Relaxed point defects in BaPbTi2O6 (I4mm)

Each is one defect in a periodic cell, named by the atoms that it adds and removes. Nearby atoms may have rearranged, and its site needn't be the most stable one. Unless it was free, the lattice is the bulk crystal's, which may come from another functional.

O in place of one Pb atom (Ba6O37Pb5Ti12, charge -1, atomic moments summing to 0.9 μB), loosely relaxed in r2SCAN:
60
Lattice="-2.7741 -8.3223 4.2337 -8.3223 2.7741 4.2337 -8.3223 -2.7741 -4.2337" pbc="T T T"
O -9.728 -4.196 -2.324
Ti -11.108 -2.768 -2.143
Ti -8.326 -5.517 -2.02
Ti -5.616 -2.76 -2.022
O -11.37 -2.701 -0.4
O -11.032 -8.324 -0.313
O -5.506 -2.786 -0.254
O -8.309 -5.649 -0.239
Ba -11.095 -5.536 -0.092
Ba -5.581 -0.052 -0.034
Pb -8.37 -8.34 0.206
Pb -13.896 -2.785 0.177
Pb -2.768 -2.798 0.253
O -9.616 -3.406 1.08
O -15.186 -6.961 1.842
O -12.474 -6.944 1.839
O -4.132 -1.44 1.813
O -12.516 -9.656 1.851
O -9.664 -9.674 1.865
O -9.632 -6.989 1.856
O -6.895 -7.035 1.866
O -15.201 -4.133 1.88
O -12.461 -4.116 1.855
O -4.107 -4.135 1.885
O -15.224 -1.417 1.899
O -12.548 -1.394 1.888
O -6.897 -4.224 1.973
O -6.929 -1.383 1.965
O -9.782 -1.28 2.036
Ti -2.774 -5.551 2.119
Ti -13.863 -5.525 2.13
O -9.65 -4.266 2.139
Ti -5.6 -2.767 2.115
Ti -8.29 -0.064 2.133
Ti -11.101 -8.304 2.174
Ti -8.114 -5.657 2.157
Ti -11.193 -2.639 2.158
O -16.631 -8.353 3.892
O -11.099 -8.25 3.95
O -13.828 -5.55 3.921
O -8.28 -5.599 3.944
O -5.524 -2.74 3.93
O -8.276 0.031 3.936
O -5.517 -8.369 3.953
O -11.137 -2.729 3.975
Ba -13.857 -8.334 4.169
Ba -13.889 -2.761 4.203
Ba -8.306 -2.756 4.193
Pb -11.106 -5.569 4.483
Pb -5.513 -5.528 4.468
O -6.913 -6.893 5.997
O -15.267 -6.933 6.116
O -12.423 -6.888 6.07
O -9.732 -6.898 6.077
O -12.434 -4.197 6.116
O -9.707 -4.181 6.068
O -9.707 -1.354 6.098
Ti -8.318 -5.559 6.329
Ti -13.834 -5.634 6.395
Ba -11.08 -5.553 8.43

Ba in place of one O atom (Ba7O35Pb6Ti12, charge +4), loosely relaxed in r2SCAN:
60
Lattice="-2.7741 -8.3223 4.2337 -8.3223 2.7741 4.2337 -8.3223 -2.7741 -4.2337" pbc="T T T"
O -9.721 -4.174 -2.26
Ti -8.315 -5.565 -2.095
Ti -11.01 -2.694 -1.995
Ti -5.639 -2.715 -1.981
O -11.097 -8.296 -0.395
O -8.355 -5.59 -0.216
O -11.012 -2.676 -0.188
O -5.615 -2.698 -0.189
Ba -8.316 -0.363 -0.216
Ba -11.153 -5.431 -0.099
Pb -8.149 -8.307 0.179
Pb -8.327 -3.346 0.263
Pb -13.827 -2.767 0.339
Pb -2.817 -2.65 0.255
Ti -11.111 -8.235 1.359
O -4.138 -4.144 1.841
O -12.432 -9.631 1.9
O -9.757 -9.646 1.904
O -15.21 -6.988 1.893
O -12.448 -6.996 1.871
O -9.749 -7.023 1.936
O -6.976 -7.004 1.91
O -9.693 -4.179 1.943
O -6.983 -4.189 1.933
O -12.493 -4.132 1.922
O -4.094 -1.411 1.948
O -15.222 -4.159 1.952
O -15.238 -1.413 2.003
O -12.521 -1.415 1.98
O -9.656 -1.369 1.997
O -6.99 -1.359 1.955
Ti -8.342 -5.658 2.22
Ti -13.862 -5.55 2.168
Ti -11.082 -2.701 2.174
Ti -5.587 -2.702 2.157
Ti -8.32 0.003 2.518
O -16.74 -8.352 3.921
O -5.447 -8.373 3.909
O -5.551 -2.806 3.949
O -13.875 -5.589 3.981
O -8.312 -5.618 4.02
O -11.085 -2.827 4.039
Ba -14.213 -8.295 4.229
Ba -13.88 -2.779 4.195
Ba -8.284 -2.819 4.219
Ba -7.99 -8.306 4.251
O -8.296 0.025 4.261
Pb -5.725 -5.475 4.406
Pb -11.095 -5.31 4.419
O -12.422 -7.015 6.099
O -9.774 -7.014 6.103
O -15.333 -6.912 6.15
O -12.438 -4.227 6.052
O -9.755 -4.237 6.05
Ti -11.114 -2.665 6.128
O -9.738 -1.38 6.113
O -6.85 -6.91 6.152
Ti -13.782 -5.58 6.341
Ti -8.411 -5.583 6.356
Ba -11.089 -5.546 8.425

Ti in place of one O atom (Ba6O35Pb6Ti13, charge +2), loosely relaxed in r2SCAN:
60
Lattice="-2.7741 -8.3223 4.2337 -8.3223 2.7741 4.2337 -8.3223 -2.7741 -4.2337" pbc="T T T"
O -9.813 -4.198 -2.349
Ti -8.313 -5.361 -2.207
Ti -11.151 -2.762 -1.97
Ti -5.5 -2.919 -1.843
O -8.261 -5.515 -0.375
O -10.689 -8.534 -0.264
O -11.076 -2.801 -0.193
Ba -0.188 -0.056 -0.078
Ba -10.969 -5.662 -0.047
O -5.603 -2.814 -0.034
O -8.404 -0.066 -0.023
Pb -13.827 -2.807 0.17
Ba -5.604 -0.013 0.157
Pb -2.744 -2.855 0.289
Pb -8.283 -2.783 0.272
Ti -9.132 -9.093 1.089
O -12.454 -6.96 1.821
O -6.907 -6.919 1.838
O -15.181 -4.061 1.776
O -12.471 -4.144 1.777
O -15.265 -6.915 1.885
Ti -13.683 -5.571 1.945
O -12.509 -1.454 1.884
O -9.703 -1.486 1.949
O -15.287 -1.297 1.865
O -12.544 -9.726 1.972
O -7.349 -9.566 1.953
O -9.555 -7.397 1.975
O -9.705 -4.299 1.955
O -6.969 -4.19 1.985
O -4.082 -4.193 2.023
O -6.991 -1.437 2.024
O -4.161 -1.427 2.009
Ti -5.652 -8.29 2.212
Ti -8.254 -5.591 2.205
Ti -11.059 -2.831 2.152
Ti -5.526 -2.782 2.204
Ti -8.399 -0.015 2.163
Ti -11.279 -8.358 2.394
Pb -16.18 -5.14 3.414
O -13.821 -5.512 3.817
O -5.682 -8.271 4.002
O -16.879 -7.911 3.988
O -8.239 -5.641 4.009
O -11.13 -2.828 3.97
O -5.52 -2.799 4.035
O -8.427 0.012 4.013
Ba -8.329 -2.786 4.11
Ba -14.023 -8.271 4.276
Ba -13.802 -2.789 4.279
Pb -5.705 -5.606 4.476
Pb -11.196 -5.541 4.497
O -9.744 -4.201 5.943
O -9.684 -1.41 6.119
O -12.645 -6.96 6.204
O -9.828 -6.876 6.237
O -12.45 -4.257 6.193
O -6.968 -6.877 6.297
Ti -8.43 -5.496 6.422
Ti -11.055 -2.826 6.401

Ti in place of one O atom (Ba6O35Pb6Ti13, charge +4), loosely relaxed in r2SCAN:
60
Lattice="-2.7741 -8.3223 4.2337 -8.3223 2.7741 4.2337 -8.3223 -2.7741 -4.2337" pbc="T T T"
O -9.593 -4.014 -2.171
Ti -8.316 -5.546 -2.094
Ti -11.155 -2.776 -2.073
Ti -8.104 -2.52 -1.688
O -6.153 -2.566 -0.785
O -8.11 -0.639 -0.775
O -8.271 -5.594 -0.281
O -11.177 -2.726 -0.279
O -11.076 -8.263 -0.249
Pb -8.179 -8.212 0.039
Ba -10.993 -5.442 -0.015
Ba -5.592 -5.421 -0.021
Ba -5.572 -0.082 -0.029
Pb -13.804 -2.797 0.182
Pb -2.721 -2.756 0.188
Pb -8.372 -2.877 0.855
O -12.368 -9.837 1.706
O -15.409 -1.235 1.707
Ti -11.087 -8.148 1.82
Ti -13.705 0.002 1.805
O -9.621 -7 1.908
O -15.239 -6.94 1.929
O -6.941 -6.942 1.923
O -15.199 -4.051 1.892
O -4.18 -4.107 1.924
O -4.109 -1.442 1.913
O -12.529 -6.978 1.959
O -12.474 -4.128 1.971
O -12.534 -1.451 1.958
O -9.691 -1.415 2.002
Ti -2.82 -5.479 2.141
O -9.703 -4.185 2.117
O -6.93 -4.144 2.086
O -6.952 -1.447 2.052
Ti -13.838 -5.497 2.174
Ti -8.269 -5.631 2.296
Ti -11.134 -2.778 2.297
Ti -8.304 0.025 2.288
Ti -5.497 -2.762 2.37
O -5.544 -8.412 3.883
O -16.591 -8.344 3.973
O -13.922 -5.492 3.979
Ba -13.697 -8.342 4.125
O -8.275 -5.616 4.081
O -11.126 -2.725 4.086
O -5.465 -2.738 4.134
O -8.442 0.045 4.053
Ba -8.32 -2.765 4.343
Pb -5.609 -5.592 4.405
Pb -11.063 -5.463 4.471
O -15.314 -6.87 6.023
O -12.418 -6.943 6.049
O -9.711 -6.972 6.148
O -6.822 -6.875 6.092
O -12.452 -4.155 6.102
O -9.745 -4.188 6.112
O -9.787 -1.256 6.123
Ti -13.873 -5.535 6.332
Ti -8.263 -5.529 6.37
Ba -11.112 -5.516 8.08

Ti in place of one O atom (Ba6O35Pb6Ti13, charge +6), loosely relaxed in r2SCAN:
60
Lattice="-2.7741 -8.3223 4.2337 -8.3223 2.7741 4.2337 -8.3223 -2.7741 -4.2337" pbc="T T T"
Ti -11.191 -2.764 -2.096
O -9.543 -3.956 -2.007
Ti -8.168 -2.595 -1.663
O -6.233 -2.554 -0.873
O -8.04 -0.73 -0.922
O -8.24 -5.615 -0.294
O -11.237 -2.698 -0.3
O -11.022 -8.294 -0.204
Ba -10.98 -5.411 -0.039
Ba -5.577 -5.431 0.002
Ba -5.596 -0.1 -0.036
Pb -13.764 -2.84 0.103
Pb -2.725 -2.806 0.14
Pb -8.34 -2.853 0.896
O -15.444 -1.141 1.622
O -12.33 -9.858 1.657
Ti -11.163 -8.092 1.762
Ti -13.648 -0.07 1.782
O -9.627 -7.008 1.895
O -15.218 -6.924 1.945
O -15.192 -4.035 1.891
O -4.108 -1.445 1.911
O -12.488 -6.926 2.016
O -6.93 -6.931 1.954
O -12.469 -4.105 1.987
O -4.167 -4.124 1.973
O -12.488 -1.417 2.018
O -9.679 -1.422 1.997
O -6.953 -1.448 2.045
Ti -5.583 -8.33 2.102
Ti -2.829 -5.5 2.14
O -9.694 -4.178 2.097
O -6.936 -4.134 2.078
Ti -16.64 -2.8 2.124
Ti -13.876 -5.482 2.187
Ti -8.292 -5.656 2.3
Ti -11.12 -2.829 2.329
Ti -8.306 0.026 2.316
Ti -5.478 -2.774 2.39
O -5.556 -8.421 3.891
O -16.598 -8.319 4.015
O -13.93 -5.468 3.992
Ba -13.692 -8.33 4.12
O -8.275 -5.617 4.087
O -11.106 -2.729 4.119
O -5.455 -2.717 4.15
O -8.48 0.054 4.082
Pb -16.461 -5.368 4.225
Pb -5.691 -5.625 4.33
Ba -8.316 -2.773 4.325
Pb -11.084 -5.471 4.471
O -15.332 -6.878 6.037
O -12.413 -6.946 6.054
O -6.829 -6.859 6.087
O -12.442 -4.143 6.118
O -9.778 -1.239 6.14
O -9.698 -6.98 6.188
O -9.716 -4.188 6.153
Ti -8.282 -5.519 6.387
Ba -11.148 -5.524 8.044

Ti in place of one O atom (Ba6O35Pb6Ti13, charge +3, atomic moments summing to 0.9 μB), loosely relaxed in r2SCAN:
60
Lattice="-2.7741 -8.3223 4.2337 -8.3223 2.7741 4.2337 -8.3223 -2.7741 -4.2337" pbc="T T T"
O -9.812 -4.196 -2.348
Ti -8.326 -5.344 -2.208
Ti -11.162 -2.756 -1.963
Ti -5.5 -2.947 -1.857
O -8.263 -5.524 -0.39
O -10.682 -8.529 -0.259
O -11.085 -2.796 -0.188
Ba -10.969 -5.656 -0.052
O -5.592 -2.832 -0.063
O -8.421 -0.063 -0.04
Pb -13.836 -2.825 0.147
Ba -5.608 -0.015 0.157
Pb -8.295 -2.784 0.287
Pb -2.759 -2.843 0.282
Ti -9.097 -9.039 1.068
O -12.444 -6.963 1.827
O -6.921 -6.938 1.836
O -15.168 -4.054 1.761
O -12.465 -4.143 1.785
O -15.266 -6.925 1.886
O -9.695 -4.29 1.946
O -12.517 -1.44 1.924
O -15.292 -1.285 1.864
O -12.543 -9.727 1.98
O -7.389 -9.573 1.957
O -9.571 -7.414 1.98
Ti -13.666 -5.562 1.959
O -6.958 -4.201 1.987
O -4.081 -4.194 2.021
O -9.704 -1.484 1.953
O -6.988 -1.443 2.014
O -4.159 -1.431 2.006
Ti -5.637 -8.277 2.217
Ti -8.235 -5.585 2.207
Ti -11.042 -2.843 2.165
Ti -5.52 -2.784 2.214
Ti -8.408 -0.009 2.181
Ti -11.298 -8.364 2.399
Pb -16.187 -5.144 3.352
O -13.829 -5.521 3.806
O -5.684 -8.276 3.999
O -16.886 -7.909 4.008
O -8.244 -5.641 4.004
O -11.121 -2.845 3.972
O -5.513 -2.799 4.036
O -8.42 0.012 4.012
Ba -8.322 -2.786 4.109
Ba -2.962 -8.366 4.152
Ba -14.03 -8.272 4.289
Ba -13.805 -2.802 4.28
Pb -5.709 -5.597 4.478
Pb -11.174 -5.54 4.501
O -9.74 -4.2 5.956
O -9.686 -1.415 6.113
O -12.641 -6.962 6.205
O -9.822 -6.874 6.243
O -12.451 -4.252 6.197
O -6.971 -6.88 6.304
Ti -8.43 -5.497 6.436
Ti -11.049 -2.814 6.402

Ti in place of one O atom (Ba6O35Pb6Ti13, charge +5, atomic moments summing to 0.8 μB), loosely relaxed in r2SCAN:
60
Lattice="-2.7741 -8.3223 4.2337 -8.3223 2.7741 4.2337 -8.3223 -2.7741 -4.2337" pbc="T T T"
Ti -8.317 -5.552 -2.109
O -9.574 -3.987 -2.127
Ti -11.172 -2.769 -2.087
Ti -8.14 -2.559 -1.678
O -6.183 -2.547 -0.847
O -8.101 -0.651 -0.831
O -8.254 -5.603 -0.294
O -11.199 -2.716 -0.293
O -11.049 -8.287 -0.22
Pb -8.143 -8.153 0.007
Ba -10.979 -5.424 -0.029
Ba -5.582 -5.415 -0.007
Ba -5.585 -0.089 -0.036
Pb -13.784 -2.816 0.142
Pb -2.721 -2.774 0.17
Pb -8.35 -2.868 0.865
O -12.361 -9.835 1.683
O -15.416 -1.215 1.676
Ti -11.139 -8.104 1.806
Ti -13.662 -0.047 1.79
O -9.624 -7.011 1.898
O -15.228 -6.937 1.944
O -6.936 -6.937 1.929
O -15.202 -4.05 1.895
O -4.113 -1.445 1.913
O -12.507 -6.938 1.988
O -12.477 -4.112 1.974
O -4.172 -4.12 1.955
O -6.952 -1.456 2.048
O -12.5 -1.429 1.99
O -9.682 -1.429 2.003
Ti -5.564 -8.318 2.102
O -9.697 -4.186 2.113
O -6.935 -4.142 2.09
Ti -13.856 -5.475 2.175
Ti -2.818 -5.49 2.152
Ti -8.279 -5.644 2.298
Ti -11.113 -2.806 2.314
Ti -8.304 0.023 2.297
Ti -5.488 -2.771 2.383
O -5.555 -8.414 3.888
O -16.606 -8.33 4
O -13.931 -5.472 3.982
Ba -13.69 -8.341 4.123
O -8.274 -5.618 4.085
O -11.113 -2.733 4.1
O -5.46 -2.727 4.146
O -8.459 0.04 4.063
Pb -5.646 -5.612 4.372
Ba -8.317 -2.77 4.351
Pb -11.069 -5.471 4.479
O -15.326 -6.877 6.017
O -12.423 -6.949 6.054
O -6.837 -6.869 6.094
O -12.451 -4.155 6.11
O -9.734 -4.192 6.131
O -9.789 -1.253 6.133
O -9.709 -6.98 6.162
Ti -8.272 -5.52 6.382
Ba -11.131 -5.532 8.059

Ti in place of one Ba atom (Ba5O36Pb6Ti13, charge +2), loosely relaxed in r2SCAN:
60
Lattice="-2.7741 -8.3223 4.2337 -8.3223 2.7741 4.2337 -8.3223 -2.7741 -4.2337" pbc="T T T"
Ti -8.682 -2.803 -3.216
O -9.709 -4.06 -2.266
O -9.692 -1.528 -2.283
Ti -8.34 -5.633 -2.054
Ti -11.292 -2.778 -1.927
O -5.743 -2.758 -0.364
O -11.227 -8.351 -0.257
O -8.287 -5.587 -0.263
O -11.24 -2.774 -0.155
Ba -11.088 -5.562 0.008
Pb -8.192 -8.358 0.222
Pb -2.766 -2.92 0.159
Pb -13.993 -2.666 0.191
Pb -8.273 -2.703 0.325
O -9.992 -9.883 1.598
O -15.548 -1.274 1.64
O -9.629 -7.062 1.877
O -15.261 -6.956 1.868
O -12.537 -7.037 1.913
O -12.524 -4.185 1.935
O -9.708 -4.158 1.922
O -15.246 -4.064 1.863
O -6.968 -4.146 1.924
O -4.168 -4.125 1.875
O -12.705 -1.445 1.875
O -9.74 -1.381 1.868
O -4.134 -1.418 1.891
O -6.868 -6.98 2.046
O -6.994 -1.416 1.952
Ti -11.065 -8.265 2.124
Ti -11.088 -2.811 2.116
Ti -13.884 0.03 2.075
Ti -8.253 -5.58 2.177
Ti -2.801 -5.575 2.22
Ti -13.868 -5.54 2.15
Ti -5.56 -2.802 2.21
Ti -8.344 0.066 2.188
O -11.021 -8.396 3.903
O -13.975 -5.535 3.937
O -11.103 -2.668 3.915
O -16.638 -8.313 3.977
O -4.778 -8.321 3.983
O -8.342 -5.554 3.959
O -5.54 -2.826 3.995
O -8.488 0.076 3.962
Ba -13.883 -8.297 4.197
Ba -8.306 -8.329 4.222
Ba -13.858 -2.755 4.183
Ba -8.351 -2.762 4.185
Pb -11.017 -5.54 4.424
Pb -5.609 -5.483 4.464
O -12.479 -6.911 5.939
O -12.437 -4.161 5.951
O -9.735 -6.905 6.102
O -6.891 -6.916 6.118
O -9.744 -4.139 6.1
O -9.804 -1.295 6.139
O -15.395 -6.889 6.193
Ti -13.621 -5.488 6.45
Ti -8.422 -5.487 6.441

Ti in place of one Ba atom (Ba5O36Pb6Ti13, charge +1, atomic moments summing to 0.8 μB), loosely relaxed in r2SCAN:
60
Lattice="-2.7741 -8.3223 4.2337 -8.3223 2.7741 4.2337 -8.3223 -2.7741 -4.2337" pbc="T T T"
Ti -8.335 -2.791 -3.114
O -9.65 -4.099 -2.433
Ti -11.213 -2.759 -2.1
O -8.333 -5.58 -0.289
O -11.1 -2.757 -0.307
O -5.551 -2.768 -0.296
O -11.117 -8.329 -0.226
Ba -11.115 -5.527 -0.051
Pb -8.284 -8.338 0.214
Pb -2.786 -2.816 0.232
Pb -13.915 -2.745 0.193
Pb -8.348 -2.696 0.324
O -12.426 -9.797 1.769
O -9.797 -9.794 1.781
O -15.34 -1.326 1.793
O -15.27 -6.953 1.886
O -12.551 -7.004 1.866
O -9.677 -7.011 1.868
O -6.967 -6.974 1.896
O -15.239 -4.092 1.866
O -12.531 -4.145 1.852
O -9.7 -4.145 1.873
O -6.971 -4.136 1.889
O -4.151 -4.142 1.905
O -12.571 -1.43 1.867
O -9.696 -1.405 1.9
O -6.975 -1.406 1.911
O -4.111 -1.432 1.893
Ti -11.113 -8.23 2.106
Ti -13.898 -5.554 2.131
Ti -8.302 -5.556 2.143
Ti -11.105 -2.811 2.146
Ti -13.785 0.009 2.146
Ti -5.498 -8.304 2.248
Ti -2.831 -5.604 2.245
Ti -16.678 -2.868 2.156
Ti -5.576 -2.788 2.178
Ti -8.348 0.075 2.24
O -11.115 -8.349 3.89
O -8.326 -5.552 3.926
O -13.9 -5.541 3.913
O -11.126 -2.78 3.927
O -16.678 -8.319 3.998
O -5.561 -8.33 4.015
O -5.574 -2.794 3.967
O -8.345 0.031 4.01
Ba -13.875 -8.307 4.194
Ba -8.364 -8.311 4.214
Ba -13.88 -2.775 4.206
Ba -8.362 -2.78 4.189
Pb -5.628 -5.549 4.44
Pb -11.119 -5.538 4.537
O -15.331 -6.89 6.131
O -12.499 -6.918 6.099
O -9.739 -6.912 6.099
O -6.899 -6.888 6.132
O -12.49 -4.177 6.112
O -9.755 -4.16 6.101
O -9.775 -1.33 6.134
Ti -8.425 -5.507 6.461

Ti in place of one Pb atom (Ba6O36Pb5Ti13, charge +2), loosely relaxed in r2SCAN:
60
Lattice="-2.7741 -8.3223 4.2337 -8.3223 2.7741 4.2337 -8.3223 -2.7741 -4.2337" pbc="T T T"
O -9.761 -4.198 -2.441
Ti -11.051 -2.757 -2.055
Ti -5.607 -2.745 -2.069
Ti -8.327 -5.47 -2.039
O -11.108 -8.328 -0.291
O -8.331 -5.282 -0.263
O -10.986 -2.798 -0.276
O -5.639 -2.782 -0.291
Ba -11.091 -5.55 -0.036
Pb -8.334 -8.409 0.21
Pb -13.933 -2.771 0.241
Pb -2.73 -2.758 0.231
Ti -8.331 -2.862 0.994
O -9.547 -1.58 1.738
O -7.098 -1.577 1.723
O -9.677 -9.647 1.837
O -9.562 -4.03 1.821
O -7.089 -4.025 1.812
O -15.219 -1.408 1.805
O -12.515 -9.678 1.855
O -15.228 -6.959 1.911
O -12.519 -6.97 1.883
O -9.697 -6.922 1.892
O -6.952 -6.919 1.875
O -12.462 -4.151 1.896
O -4.185 -4.155 1.888
O -15.211 -4.096 1.937
O -12.479 -1.398 1.896
O -4.164 -1.409 1.888
Ti -5.556 -8.325 2.139
Ti -11.199 -2.76 2.142
Ti -5.455 -2.765 2.145
Ti -8.319 0.071 2.094
Ti -11.122 -8.345 2.184
Ti -8.331 -5.659 2.169
Ti -13.876 -5.561 2.184
Ti -2.763 -5.559 2.161
O -16.645 -8.31 3.95
O -5.558 -8.333 3.922
O -11.073 -2.778 3.93
O -5.575 -2.747 3.927
O -8.308 -0.047 3.882
O -11.1 -8.366 3.961
O -13.851 -5.554 3.97
O -8.323 -5.542 3.95
Ba -13.874 -8.34 4.188
Ba -8.321 -8.346 4.192
Ba -13.892 -2.757 4.193
Ba -8.317 -2.754 4.339
Pb -5.53 -5.559 4.482
Pb -11.111 -5.496 4.454
O -12.477 -6.972 6.115
O -9.713 -6.971 6.116
O -15.312 -6.883 6.096
O -6.894 -6.912 6.132
O -12.444 -4.221 6.085
O -9.746 -4.215 6.118
O -9.751 -1.336 6.162
Ti -8.298 -5.56 6.395
Ba -11.107 -5.538 8.408

Ti in place of one Pb atom (Ba6O36Pb5Ti13, charge +1, atomic moments summing to 0.8 μB), relaxed in r2SCAN:
60
Lattice="-2.7741 -8.3223 4.2337 -8.3223 2.7741 4.2337 -8.3223 -2.7741 -4.2337" pbc="T T T"
O -9.759 -4.201 -2.401
Ti -11.066 -2.764 -2.053
Ti -5.594 -2.754 -2.063
Ti -8.327 -5.499 -2.041
O -11.099 -8.332 -0.292
O -8.327 -5.458 -0.268
O -11.075 -2.787 -0.278
O -5.566 -2.776 -0.288
Ba -11.087 -5.551 -0.035
Pb -8.332 -8.377 0.223
Pb -13.903 -2.772 0.245
Pb -2.753 -2.764 0.237
Ti -8.324 -2.804 1.004
O -9.611 -4.069 1.803
O -7.035 -4.066 1.798
O -9.603 -1.505 1.768
O -7.04 -1.503 1.761
O -15.219 -1.417 1.839
O -12.521 -9.676 1.868
O -9.676 -9.654 1.855
O -15.227 -6.962 1.893
O -12.517 -6.969 1.872
O -9.689 -6.938 1.886
O -6.957 -6.934 1.879
O -15.213 -4.115 1.904
O -12.479 -4.146 1.89
O -4.166 -4.149 1.885
O -12.491 -1.407 1.886
O -4.153 -1.417 1.879
Ti -5.555 -8.321 2.144
Ti -11.17 -2.766 2.141
Ti -5.478 -2.773 2.145
Ti -8.322 0.059 2.114
Ti -11.115 -8.338 2.185
Ti -13.879 -5.557 2.169
Ti -8.329 -5.622 2.153
Ti -2.761 -5.56 2.156
O -16.649 -8.314 3.946
O -5.553 -8.33 3.93
O -8.33 -5.541 3.941
O -11.083 -2.774 3.931
O -5.563 -2.753 3.931
O -8.313 -0.025 3.901
O -11.101 -8.317 3.96
O -13.856 -5.554 3.958
Ba -13.875 -8.335 4.194
Ba -8.322 -8.338 4.193
Ba -13.889 -2.761 4.194
Ba -8.319 -2.762 4.284
Pb -5.535 -5.56 4.485
Pb -11.11 -5.518 4.455
O -15.302 -6.889 6.095
O -12.469 -6.945 6.114
O -9.725 -6.943 6.113
O -6.906 -6.908 6.117
O -12.449 -4.211 6.092
O -9.744 -4.207 6.11
O -9.749 -1.352 6.13
Ti -8.308 -5.556 6.391
Ba -11.106 -5.542 8.43

Pb in place of one O atom (Ba6O35Pb7Ti12, charge +2), loosely relaxed in r2SCAN:
60
Lattice="-2.7741 -8.3223 4.2337 -8.3223 2.7741 4.2337 -8.3223 -2.7741 -4.2337" pbc="T T T"
O -9.699 -4.155 -2.502
Ti -11.088 -2.745 -2.159
Ti -8.316 -5.504 -2.118
Pb -7.847 -2.226 -1.66
O -5.547 -2.761 -0.499
O -10.974 -2.764 -0.382
O -8.324 -5.461 -0.316
O -11.074 -8.256 -0.234
Ba -11.055 -5.408 -0.099
Ba -5.612 -5.49 0.018
Ba -5.558 -0.067 0.006
Pb -8.299 -8.328 0.116
Pb -13.857 -2.795 0.143
Pb -2.771 -2.731 0.228
Pb -8.443 -2.985 0.874
O -12.573 -9.571 1.679
O -15.122 -1.476 1.744
O -9.63 -6.959 1.786
O -12.552 -6.788 1.83
O -12.352 -1.456 1.786
Ti -11.191 -7.96 1.885
O -15.224 -6.992 1.909
O -6.996 -6.991 1.91
O -15.287 -4.138 1.913
O -6.94 -1.444 1.944
O -4.107 -1.443 1.9
Ti -13.546 -0.11 1.945
O -12.575 -4.053 1.965
O -4.157 -4.12 1.961
O -6.91 -4.23 2.143
O -9.701 -1.444 2.052
Ti -2.789 -5.484 2.159
Ti -13.934 -5.449 2.196
O -9.832 -4.288 2.191
Ti -8.313 -0.028 2.234
Ti -8.276 -5.651 2.3
Ti -5.511 -2.755 2.295
Ti -11.135 -2.854 2.36
O -11.05 -8.346 3.683
O -5.594 -8.374 3.894
O -16.605 -8.353 3.989
O -13.904 -5.512 3.999
O -8.283 -0.014 4.004
Ba -13.734 -8.348 4.106
O -8.339 -5.661 4.08
O -11.174 -2.748 4.137
O -5.53 -2.683 4.064
Ba -8.34 -2.785 4.331
Pb -5.619 -5.551 4.359
Pb -11.068 -5.551 4.493
O -15.284 -6.893 5.991
O -12.458 -6.958 6.108
O -9.75 -6.952 6.144
O -6.926 -6.942 6.106
O -9.752 -4.201 6.145
O -9.763 -1.319 6.143
O -12.483 -4.18 6.16
Ti -13.866 -5.547 6.327
Ti -8.277 -5.565 6.399
Ba -11.142 -5.57 8.094

Pb in place of one O atom (Ba6O35Pb7Ti12, charge +4), loosely relaxed in r2SCAN:
60
Lattice="-2.7741 -8.3223 4.2337 -8.3223 2.7741 4.2337 -8.3223 -2.7741 -4.2337" pbc="T T T"
O -9.506 -3.963 -2.319
Ti -8.315 -5.545 -2.09
Ti -11.146 -2.727 -2.114
Pb -7.903 -2.329 -1.717
O -5.473 -2.775 -0.454
O -8.303 -5.541 -0.286
O -11.051 -2.744 -0.341
O -11.063 -8.317 -0.205
Ba -11.059 -5.439 -0.093
Pb -8.222 -8.221 0.003
Ba -5.578 -5.5 0.019
Ba -5.57 -0.054 -0.013
Pb -13.892 -2.812 0.116
Pb -2.805 -2.786 0.207
Pb -8.403 -2.928 0.842
O -12.601 -9.558 1.748
O -9.612 -7.05 1.813
O -15.075 -1.515 1.836
Ti -11.236 -7.989 1.944
O -15.216 -6.992 1.925
O -6.945 -6.938 1.909
O -12.515 -6.771 1.853
O -15.294 -4.168 1.909
O -4.054 -1.466 1.9
O -12.274 -1.387 1.855
O -6.923 -1.432 1.919
O -9.737 -4.234 2.017
O -4.175 -4.153 1.964
O -6.986 -4.146 2.035
O -12.562 -4.045 1.951
O -9.624 -1.496 1.999
Ti -13.54 -0.148 1.99
Ti -5.581 -8.334 2.101
Ti -8.297 -5.679 2.248
Ti -13.938 -5.461 2.184
Ti -2.807 -5.521 2.19
Ti -8.307 -0.012 2.219
Ti -11.131 -2.867 2.304
Ti -5.494 -2.76 2.27
O -11.078 -8.36 3.721
O -5.601 -8.379 3.895
O -16.661 -8.332 4.027
O -8.338 -5.633 4.029
O -13.926 -5.508 3.982
O -5.533 -2.702 4.039
O -8.289 0.001 3.998
Ba -13.768 -8.322 4.119
O -11.135 -2.769 4.08
Ba -8.349 -2.796 4.3
Pb -5.673 -5.584 4.368
Pb -11.077 -5.56 4.501
O -15.407 -6.835 6.001
O -12.493 -6.98 6.111
O -9.763 -6.931 6.14
O -6.96 -6.934 6.124
O -12.459 -4.2 6.148
O -9.733 -4.173 6.165
O -9.79 -1.263 6.153
Ti -8.303 -5.543 6.436
Ba -11.186 -5.582 8.055
